Relaxed structures from a DFT study of interstitial Li at the 30° Shockley partial in Ge (Fd-3m)

They can include metastable forms and reference structures, such as a clean host or a free molecule. Learned potentials proposed many of the starting structures, and made any amorphous part.

The defect in the dipole's cell (Ge576Li, charge +1), relaxed in r2SCAN:
577
Lattice="21.4749 -19.7064 0.976 20.3655 19.7064 -0.8394 0 0 16.0607" pbc="T T T"
Ge 12.515 9.42 -0.337
Ge 28.771 10.255 -0.281
Ge 17.224 6.144 -0.162
Ge 26.49 6.965 -0.19
Ge 26.471 9.414 -0.199
Ge 14.854 10.231 -0.215
Ge 14.883 12.701 -0.191
Ge 21.939 2.859 -0.053
Ge 17.278 3.686 -0.094
Ge 24.24 3.687 -0.081
Ge 24.186 6.141 -0.136
Ge 19.546 6.958 -0.134
Ge 19.526 9.416 -0.149
Ge 21.846 10.233 -0.145
Ge 21.854 12.691 -0.115
Ge 17.222 13.513 -0.124
Ge 24.169 13.512 -0.143
Ge 24.205 15.969 -0.076
Ge 17.284 15.974 -0.044
Ge 19.623 16.806 -0.022
Ge 19.745 -0.418 0.087
Ge 15.199 0.404 0.073
Ge 22.043 0.404 0.064
Ge 12.935 -0.43 0.153
Ge 12.97 -2.9 0.286
Ge 26.889 -2.873 0.269
Ge 29.327 -6.953 0.426
Ge 10.748 -6.301 0.459
Ge 31.663 -6.1 0.528
Ge 10.741 -3.895 0.458
Ge 31.668 -3.603 0.469
Ge 8.411 -7.021 0.584
Ge 6.142 -2.896 0.701
Ge 34.041 -2.85 0.88
Ge 6.203 -0.411 0.877
Ge 3.946 0.427 0.976
Ge 41.295 -0.428 1.109
Ge 39.012 0.419 1.173
Ge 4.233 2.885 1.203
Ge 6.603 3.686 1.282
Ge 34.268 -0.4 1.351
Ge 6.648 6.153 1.369
Ge 34.573 3.779 1.494
Ge 34.59 6.218 1.54
Ge 8.997 6.937 1.58
Ge 11.347 10.265 1.641
Ge 32.265 3.018 1.736
Ge 13.712 6.135 1.747
Ge 29.954 7.014 1.675
Ge 29.945 9.454 1.694
Ge 9.599 -0.654 1.793
Ge 11.434 2.809 1.753
Ge 13.754 3.669 1.832
Ge 27.663 6.16 1.805
Ge 16.041 6.957 1.829
Ge 16.03 9.421 1.807
Ge 25.313 10.228 1.819
Ge 25.314 12.677 1.845
Ge 18.457 2.862 1.938
Ge 25.412 2.866 1.926
Ge 20.769 3.68 1.943
Ge 27.702 3.706 1.865
Ge 20.712 6.136 1.883
Ge 23.024 6.955 1.873
Ge 23.002 9.41 1.859
Ge 18.359 10.235 1.855
Ge 18.377 12.696 1.887
Ge 20.702 13.516 1.903
Ge 30.088 -0.4 2.029
Ge 25.55 0.411 2.022
Ge 20.754 15.974 1.978
Ge 23.076 16.805 1.957
Ge 16.286 -0.42 2.134
Ge 23.25 -0.42 2.061
Ge 11.748 0.382 2.133
Ge 18.586 0.408 2.092
Ge 18.769 -16.815 2.193
Ge 21.092 -15.985 2.171
Ge 21.141 -13.526 2.247
Ge 21.067 -3.691 2.209
Ge 16.422 -2.875 2.225
Ge 23.38 -2.874 2.215
Ge 16.533 -12.682 2.306
Ge 23.467 -12.709 2.263
Ge 16.528 -10.232 2.332
Ge 23.482 -10.247 2.296
Ge 18.84 -9.417 2.292
Ge 25.811 -9.435 2.344
Ge 18.814 -6.963 2.279
Ge 25.798 -6.971 2.324
Ge 14.174 -6.163 2.346
Ge 21.127 -6.147 2.268
Ge 14.129 -3.71 2.291
Ge 28.083 -3.685 2.323
Ge 28.127 -6.151 2.406
Ge 9.582 -3.01 2.433
Ge 30.406 -2.83 2.402
Ge 32.243 0.642 2.415
Ge 30.493 -10.283 2.511
Ge 11.898 -9.456 2.456
Ge 11.883 -7.018 2.479
Ge 32.844 -6.955 2.573
Ge 7.255 -6.217 2.611
Ge 7.277 -3.779 2.655
Ge 35.193 -6.172 2.782
Ge 7.577 0.373 2.801
Ge 35.243 -3.705 2.872
Ge 37.609 -2.9 2.947
Ge 2.831 -0.428 2.976
Ge 0.547 0.416 3.037
Ge 37.892 -0.44 3.169
Ge 35.639 0.414 3.275
Ge 7.801 2.822 3.271
Ge 35.702 2.897 3.45
Ge 10.176 6.078 3.624
Ge 33.432 7.017 3.567
Ge 10.172 3.582 3.686
Ge 31.083 3.889 3.707
Ge 31.095 6.297 3.692
Ge 12.511 6.936 3.726
Ge 12.516 9.42 3.68
Ge 28.788 10.238 3.733
Ge 26.502 6.97 3.823
Ge 26.478 9.42 3.815
Ge 14.852 10.238 3.802
Ge 14.875 12.71 3.831
Ge 14.949 2.853 3.884
Ge 28.857 2.891 3.869
Ge 17.271 3.678 3.924
Ge 24.249 3.684 3.933
Ge 17.218 6.138 3.854
Ge 24.197 6.14 3.877
Ge 19.54 6.955 3.882
Ge 19.525 9.414 3.865
Ge 21.845 10.234 3.869
Ge 21.86 12.693 3.898
Ge 17.215 13.516 3.898
Ge 24.179 13.513 3.87
Ge 24.226 15.972 3.934
Ge 28.899 0.423 4.006
Ge 21.947 2.861 3.96
Ge 17.269 15.977 3.981
Ge 19.606 16.806 4
Ge 19.794 -0.415 4.088
Ge 26.636 -0.419 4.082
Ge 15.074 0.401 4.122
Ge 22.092 0.407 4.066
Ge 22.222 -16.818 4.171
Ge 17.641 -15.975 4.225
Ge 24.561 -15.988 4.195
Ge 17.594 -3.695 4.233
Ge 24.557 -3.699 4.247
Ge 19.896 -2.87 4.205
Ge 12.767 -0.456 4.232
Ge 17.675 -13.519 4.293
Ge 24.621 -13.527 4.274
Ge 19.991 -12.7 4.265
Ge 26.961 -12.717 4.341
Ge 19.995 -10.242 4.296
Ge 15.37 -9.419 4.349
Ge 22.315 -9.427 4.3
Ge 15.346 -6.969 4.341
Ge 22.292 -6.969 4.286
Ge 24.614 -6.157 4.315
Ge 17.652 -6.148 4.288
Ge 12.971 -2.903 4.308
Ge 26.872 -2.867 4.288
Ge 13.07 -10.259 4.431
Ge 26.986 -10.247 4.366
Ge 29.334 -6.953 4.44
Ge 29.326 -9.436 4.489
Ge 10.7 -6.172 4.484
Ge 31.673 -6.101 4.539
Ge 10.683 -3.709 4.491
Ge 31.687 -3.606 4.478
Ge 8.408 -7.021 4.6
Ge 6.185 -2.927 4.707
Ge 6.399 -0.46 4.823
Ge 34.076 -2.865 4.877
Ge 4.098 0.406 4.94
Ge 32.316 0.636 4.984
Ge 41.226 -0.428 5.169
Ge 38.94 0.416 5.243
Ge 4.256 2.875 5.206
Ge 34.457 -0.433 5.253
Ge 6.617 3.677 5.277
Ge 6.658 6.147 5.373
Ge 34.589 3.786 5.479
Ge 34.596 6.222 5.549
Ge 32.295 3 5.606
Ge 9.003 6.936 5.59
Ge 29.951 7.02 5.739
Ge 29.944 9.457 5.737
Ge 11.346 10.267 5.657
Ge 11.403 2.791 5.783
Ge 13.701 6.123 5.767
Ge 27.659 6.161 5.828
Ge 16.033 6.949 5.845
Ge 16.028 9.414 5.82
Ge 25.312 10.224 5.835
Ge 30.254 -0.376 5.933
Ge 13.737 3.651 5.853
Ge 27.696 3.708 5.873
Ge 20.715 6.137 5.895
Ge 23.027 6.954 5.883
Ge 23.001 9.408 5.872
Ge 18.358 10.23 5.869
Ge 18.381 12.691 5.899
Ge 25.308 12.673 5.866
Ge 20.707 13.514 5.914
Ge 18.462 2.862 5.951
Ge 25.407 2.866 5.951
Ge 20.772 3.681 5.956
Ge 20.762 15.973 5.985
Ge 23.087 16.806 5.962
Ge 16.325 -0.421 6.099
Ge 23.221 -0.421 6.109
Ge 18.615 0.408 6.074
Ge 25.51 0.411 6.084
Ge 18.756 -16.817 6.217
Ge 21.082 -15.984 6.194
Ge 21.064 -3.692 6.227
Ge 16.427 -2.877 6.232
Ge 23.374 -2.875 6.232
Ge 21.136 -13.525 6.266
Ge 16.536 -12.679 6.315
Ge 23.462 -12.703 6.282
Ge 16.529 -10.23 6.346
Ge 23.482 -10.242 6.312
Ge 18.84 -9.416 6.309
Ge 18.811 -6.963 6.299
Ge 25.805 -6.963 6.338
Ge 21.124 -6.148 6.287
Ge 14.135 -3.713 6.312
Ge 28.099 -3.668 6.331
Ge 11.574 0.356 6.256
Ge 11.898 -9.461 6.443
Ge 25.813 -9.428 6.361
Ge 11.887 -7.024 6.442
Ge 14.18 -6.166 6.354
Ge 28.137 -6.139 6.416
Ge 30.433 -2.811 6.401
Ge 30.494 -10.284 6.525
Ge 32.838 -6.953 6.593
Ge 7.248 -6.224 6.633
Ge 9.549 -3 6.582
Ge 7.254 -3.788 6.703
Ge 35.183 -6.164 6.809
Ge 35.228 -3.694 6.905
Ge 2.898 -0.426 6.933
Ge 7.391 0.411 6.926
Ge 37.588 -2.889 6.974
Ge 0.612 0.416 7.006
Ge 37.749 -0.42 7.238
Ge 9.528 -0.648 7.257
Ge 7.764 2.844 7.305
Ge 35.451 0.452 7.353
Ge 35.661 2.918 7.471
Ge 10.167 6.083 7.644
Ge 33.434 7.018 7.58
Ge 10.154 3.589 7.708
Ge 31.147 3.712 7.691
Ge 31.14 6.173 7.697
Ge 12.505 6.936 7.743
Ge 12.515 9.42 7.693
Ge 28.772 10.254 7.749
Ge 26.491 6.964 7.84
Ge 26.472 9.414 7.832
Ge 14.854 10.232 7.815
Ge 14.882 12.702 7.84
Ge 14.964 2.853 7.896
Ge 28.863 2.895 7.874
Ge 17.279 3.686 7.937
Ge 24.241 3.686 7.95
Ge 17.225 6.144 7.868
Ge 24.187 6.14 7.894
Ge 19.546 6.958 7.896
Ge 19.526 9.416 7.881
Ge 21.846 10.233 7.885
Ge 21.854 12.691 7.916
Ge 17.222 13.514 7.906
Ge 24.169 13.512 7.887
Ge 29.06 0.448 7.952
Ge 21.94 2.859 7.978
Ge 17.283 15.975 7.985
Ge 24.205 15.969 7.954
Ge 19.622 16.806 8.009
Ge 19.746 -0.418 8.118
Ge 26.757 -0.416 8.062
Ge 15.199 0.404 8.103
Ge 22.044 0.404 8.095
Ge 22.236 -16.818 8.178
Ge 17.62 -15.98 8.245
Ge 24.575 -15.991 8.199
Ge 17.586 -3.692 8.25
Ge 19.889 -2.872 8.222
Ge 12.934 -0.43 8.183
Ge 17.665 -13.521 8.31
Ge 24.627 -13.529 8.282
Ge 19.984 -12.702 8.282
Ge 19.996 -10.243 8.312
Ge 22.316 -9.425 8.316
Ge 22.298 -6.966 8.3
Ge 24.621 -6.152 8.328
Ge 17.641 -6.148 8.305
Ge 24.564 -3.692 8.259
Ge 12.97 -2.9 8.316
Ge 26.886 -2.868 8.298
Ge 26.968 -12.725 8.351
Ge 26.988 -10.253 8.379
Ge 13.053 -10.241 8.447
Ge 15.364 -9.425 8.365
Ge 15.335 -6.975 8.359
Ge 29.325 -9.437 8.502
Ge 29.328 -6.952 8.456
Ge 10.748 -6.301 8.489
Ge 10.741 -3.895 8.489
Ge 31.668 -3.6 8.496
Ge 8.411 -7.022 8.614
Ge 31.663 -6.097 8.558
Ge 6.141 -2.897 8.732
Ge 34.039 -2.841 8.909
Ge 6.202 -0.411 8.908
Ge 3.945 0.427 9.006
Ge 41.296 -0.428 9.14
Ge 39.013 0.418 9.201
Ge 4.233 2.885 9.233
Ge 6.602 3.685 9.312
Ge 34.272 -0.393 9.37
Ge 6.648 6.153 9.399
Ge 34.568 3.776 9.522
Ge 34.589 6.214 9.567
Ge 8.997 6.937 9.61
Ge 32.262 3.012 9.742
Ge 29.956 7.014 9.702
Ge 29.945 9.453 9.726
Ge 11.347 10.265 9.671
Ge 9.599 -0.654 9.823
Ge 11.434 2.809 9.783
Ge 13.712 6.135 9.777
Ge 27.665 6.159 9.836
Ge 16.03 9.421 9.838
Ge 25.313 10.228 9.849
Ge 13.754 3.669 9.862
Ge 27.703 3.705 9.888
Ge 20.712 6.136 9.914
Ge 16.041 6.957 9.859
Ge 23.025 6.955 9.903
Ge 23.002 9.409 9.889
Ge 18.359 10.235 9.886
Ge 18.376 12.697 9.917
Ge 25.314 12.677 9.875
Ge 20.702 13.516 9.933
Ge 30.083 -0.404 10.046
Ge 18.457 2.861 9.969
Ge 25.413 2.865 9.957
Ge 20.769 3.68 9.973
Ge 20.754 15.974 10.008
Ge 23.076 16.805 9.987
Ge 23.252 -0.42 10.093
Ge 18.586 0.408 10.122
Ge 25.551 0.41 10.05
Ge 18.768 -16.816 10.221
Ge 21.091 -15.985 10.201
Ge 21.067 -3.691 10.24
Ge 23.38 -2.874 10.244
Ge 16.286 -0.42 10.165
Ge 11.748 0.382 10.163
Ge 21.141 -13.527 10.277
Ge 16.53 -12.683 10.335
Ge 23.467 -12.709 10.293
Ge 23.481 -10.248 10.326
Ge 18.839 -9.417 10.322
Ge 18.814 -6.963 10.309
Ge 21.127 -6.147 10.298
Ge 14.129 -3.71 10.322
Ge 28.081 -3.686 10.35
Ge 16.422 -2.875 10.255
Ge 32.234 0.644 10.329
Ge 16.528 -10.233 10.362
Ge 25.811 -9.435 10.374
Ge 25.797 -6.971 10.353
Ge 14.174 -6.163 10.376
Ge 28.126 -6.152 10.435
Ge 30.402 -2.83 10.428
Ge 30.493 -10.283 10.541
Ge 11.897 -9.456 10.486
Ge 11.883 -7.018 10.51
Ge 9.582 -3.01 10.463
Ge 32.844 -6.954 10.601
Ge 7.255 -6.218 10.641
Ge 7.277 -3.779 10.685
Ge 35.192 -6.17 10.812
Ge 7.577 0.373 10.831
Ge 35.241 -3.702 10.897
Ge 37.609 -2.898 10.976
Ge 2.83 -0.428 11.008
Ge 0.546 0.416 11.068
Ge 37.896 -0.44 11.2
Ge 35.641 0.406 11.295
Ge 7.801 2.821 11.302
Ge 35.704 2.89 11.472
Ge 33.433 7.018 11.593
Ge 10.172 3.582 11.716
Ge 31.085 3.89 11.711
Ge 10.176 6.078 11.655
Ge 31.096 6.299 11.721
Ge 12.516 9.42 11.71
Ge 12.511 6.936 11.756
Ge 26.478 9.421 11.846
Ge 14.852 10.238 11.832
Ge 28.788 10.238 11.764
Ge 14.949 2.853 11.915
Ge 28.86 2.897 11.896
Ge 17.218 6.138 11.884
Ge 24.198 6.14 11.907
Ge 19.54 6.955 11.912
Ge 26.503 6.97 11.852
Ge 19.525 9.414 11.895
Ge 21.845 10.234 11.899
Ge 14.875 12.71 11.86
Ge 21.86 12.693 11.928
Ge 17.215 13.515 11.929
Ge 24.179 13.513 11.9
Ge 28.901 0.429 12.021
Ge 21.948 2.861 11.991
Ge 17.271 3.678 11.954
Ge 24.25 3.685 11.962
Ge 17.27 15.977 12.009
Ge 24.226 15.972 11.964
Ge 19.607 16.806 12.031
Ge 19.794 -0.415 12.12
Ge 26.639 -0.42 12.112
Ge 22.092 0.407 12.096
Ge 22.221 -16.818 12.201
Ge 24.561 -15.989 12.225
Ge 19.897 -2.87 12.235
Ge 15.074 0.401 12.152
Ge 17.641 -15.976 12.253
Ge 17.676 -13.519 12.321
Ge 24.62 -13.527 12.305
Ge 19.991 -12.7 12.294
Ge 19.995 -10.242 12.326
Ge 22.315 -9.427 12.33
Ge 22.292 -6.969 12.316
Ge 24.615 -6.157 12.344
Ge 17.652 -6.148 12.318
Ge 17.594 -3.695 12.263
Ge 24.557 -3.699 12.276
Ge 12.971 -2.903 12.339
Ge 26.873 -2.868 12.316
Ge 12.766 -0.456 12.262
Ge 26.96 -12.718 12.372
Ge 26.986 -10.248 12.396
Ge 15.37 -9.419 12.379
Ge 15.346 -6.969 12.372
Ge 13.07 -10.258 12.461
Ge 29.326 -9.437 12.519
Ge 29.333 -6.954 12.469
Ge 10.7 -6.171 12.514
Ge 10.683 -3.709 12.521
Ge 31.685 -3.608 12.503
Ge 8.408 -7.021 12.631
Ge 31.672 -6.103 12.568
Ge 6.185 -2.927 12.738
Ge 34.074 -2.868 12.905
Ge 6.4 -0.46 12.853
Ge 32.313 0.636 12.898
Ge 4.098 0.406 12.97
Ge 41.227 -0.428 13.202
Ge 4.256 2.875 13.236
Ge 34.453 -0.432 13.273
Ge 38.941 0.417 13.272
Ge 6.617 3.677 13.307
Ge 6.658 6.147 13.403
Ge 34.6 3.788 13.503
Ge 32.301 3.008 13.612
Ge 34.598 6.224 13.574
Ge 9.003 6.936 13.62
Ge 11.346 10.266 13.687
Ge 11.403 2.791 13.813
Ge 13.701 6.122 13.797
Ge 29.95 7.021 13.765
Ge 29.944 9.458 13.768
Ge 30.256 -0.384 13.948
Ge 13.737 3.651 13.883
Ge 27.696 3.71 13.899
Ge 20.714 6.137 13.926
Ge 27.658 6.163 13.859
Ge 16.033 6.949 13.875
Ge 23.026 6.955 13.913
Ge 16.028 9.414 13.85
Ge 23.001 9.408 13.902
Ge 18.359 10.229 13.9
Ge 25.312 10.225 13.865
Ge 18.381 12.691 13.929
Ge 25.308 12.674 13.896
Ge 20.707 13.514 13.944
Ge 18.462 2.862 13.981
Ge 25.407 2.868 13.982
Ge 20.772 3.681 13.986
Ge 20.762 15.973 14.015
Ge 23.087 16.806 13.993
Ge 16.324 -0.421 14.13
Ge 23.222 -0.421 14.14
Ge 18.614 0.409 14.104
Ge 25.512 0.413 14.111
Ge 18.758 -16.816 14.245
Ge 21.083 -15.984 14.224
Ge 21.136 -13.525 14.296
Ge 16.539 -12.678 14.343
Ge 23.462 -12.703 14.312
Ge 23.482 -10.242 14.342
Ge 18.841 -9.416 14.339
Ge 18.812 -6.962 14.329
Ge 21.125 -6.147 14.317
Ge 14.135 -3.713 14.343
Ge 21.064 -3.692 14.258
Ge 16.427 -2.877 14.262
Ge 23.375 -2.875 14.262
Ge 11.574 0.356 14.286
Ge 16.53 -10.229 14.376
Ge 25.813 -9.429 14.392
Ge 25.805 -6.963 14.368
Ge 14.18 -6.166 14.384
Ge 28.138 -6.141 14.445
Ge 28.097 -3.67 14.36
Ge 30.434 -2.819 14.431
Ge 11.898 -9.46 14.472
Ge 11.887 -7.024 14.472
Ge 30.494 -10.284 14.555
Ge 32.838 -6.954 14.622
Ge 9.549 -3 14.612
Ge 7.248 -6.224 14.663
Ge 7.254 -3.787 14.734
Ge 35.183 -6.166 14.839
Ge 35.227 -3.695 14.933
Ge 37.587 -2.895 15.004
Ge 2.899 -0.426 14.964
Ge 0.614 0.416 15.037
Ge 7.391 0.411 14.956
Ge 9.529 -0.648 15.287
Ge 37.755 -0.427 15.269
Ge 7.764 2.844 15.335
Ge 35.452 0.453 15.376
Ge 35.665 2.924 15.5
Ge 33.445 7.022 15.608
Li 32.225 0.945 15.693
Ge 10.154 3.589 15.738
Ge 31.143 3.727 15.724
Ge 10.167 6.083 15.674
Ge 31.148 6.192 15.727
Ge 12.505 6.936 15.773
Ge 14.964 2.853 15.926
Ge 28.857 2.899 15.905
Ge 29.056 0.447 15.989
Ge 26.749 -0.424 16.091
Ge 22.237 -16.818 16.209
Ge 24.575 -15.99 16.229
Ge 17.626 -15.978 16.275
Ge 17.665 -13.519 16.341
Ge 24.627 -13.529 16.312
Ge 19.985 -12.702 16.312
Ge 19.996 -10.243 16.342
Ge 22.317 -9.425 16.347
Ge 22.298 -6.966 16.33
Ge 17.641 -6.147 16.335
Ge 17.586 -3.692 16.28
Ge 24.563 -3.692 16.289
Ge 19.888 -2.872 16.253
Ge 26.968 -12.725 16.381
Ge 26.988 -10.253 16.41
Ge 15.365 -9.424 16.396
Ge 15.335 -6.974 16.39
Ge 24.622 -6.152 16.359
Ge 13.054 -10.237 16.477
Ge 29.325 -9.438 16.533
